Relaxed surfaces of HgAl2Se4 (I-4)

Miller indices refer to the conventional cell with roughly a = 5.7 Å, c = 10.7 Å. A slab's termination, or an adsorbate's site, needn't be the most stable one. Unless it was free, the lattice is the bulk crystal's, which may come from another functional.

A (100) slab (8 Al, 4 Hg and 16 Se atoms), relaxed in r2SCAN+rVV10:
28
Lattice="5.6791 0 0 0 10.6595 0 0 0 25.8141" pbc="T T F"
Se 0.987 6.441 6.806
Se 4.258 9.361 7.078
Al 0.015 7.936 8.3
Hg 2.67 6.029 8.561
Al 3.207 10.243 8.888
Se 4.177 1.506 9.822
Se 1.453 9.132 9.905
Se 1.362 3.871 10.031
Se 4.443 6.867 10.148
Al 0.024 5.246 11.403
Hg 5.674 0.045 11.525
Al 2.813 2.669 11.451
Se 1.313 6.8 12.731
Se 4.419 3.819 12.819
Se 4.099 9.148 12.995
Se 1.527 1.471 13.083
Hg 2.844 5.375 14.289
Al 0.027 7.999 14.363
Al 2.815 10.576 14.411
Se 4.076 1.537 15.666
Se 1.477 9.2 15.784
Se 1.386 3.802 15.909
Se 4.341 6.836 15.992
Al 5.312 4.913 16.926
Hg 0.17 0.699 17.253
Al 2.824 2.606 17.514
Se 4.26 4.031 18.736
Se 1.852 1.112 19.008

A (100) slab (12 Al, 6 Hg and 24 Se atoms), relaxed in r2SCAN+rVV10 with the first 18 atoms held:
42
Lattice="5.6791 0 0 0 10.6595 0 0 0 31.4932" pbc="T T F"
Se 1.355 6.825 12.749
Se 4.417 3.835 12.843
Se 4.101 9.164 12.971
Se 1.484 1.495 13.065
Al 2.84 0 14.327
Hg 2.84 5.33 14.327
Al 0 7.995 14.327
Se 4.195 1.495 15.589
Se 1.578 9.164 15.682
Se 1.262 3.835 15.811
Se 4.324 6.825 15.905
Hg 0 0 17.166
Al 2.84 2.665 17.166
Al 0 5.33 17.166
Se 1.355 6.825 18.428
Se 4.417 3.835 18.522
Se 1.484 1.495 18.744
Se 4.101 9.164 18.651
Se 1.002 6.447 6.81
Se 4.275 9.378 7.078
Al 0.02 7.939 8.299
Hg 2.68 6.035 8.574
Al 3.214 10.267 8.879
Se 4.163 1.536 9.817
Se 1.471 9.136 9.897
Se 1.355 3.9 10.046
Se 4.456 6.881 10.154
Al 0.039 5.28 11.441
Hg 5.678 0.045 11.472
Al 2.812 2.705 11.46
Hg 2.841 5.374 20.021
Al 0.028 8.035 20.033
Al 2.801 10.61 20.053
Se 4.063 1.551 21.339
Se 1.484 9.23 21.447
Se 1.369 3.806 21.596
Se 4.356 6.866 21.676
Al 5.305 4.937 22.614
Hg 0.16 0.705 22.919
Al 2.819 2.61 23.195
Se 4.244 4.048 24.416
Se 1.838 1.117 24.683
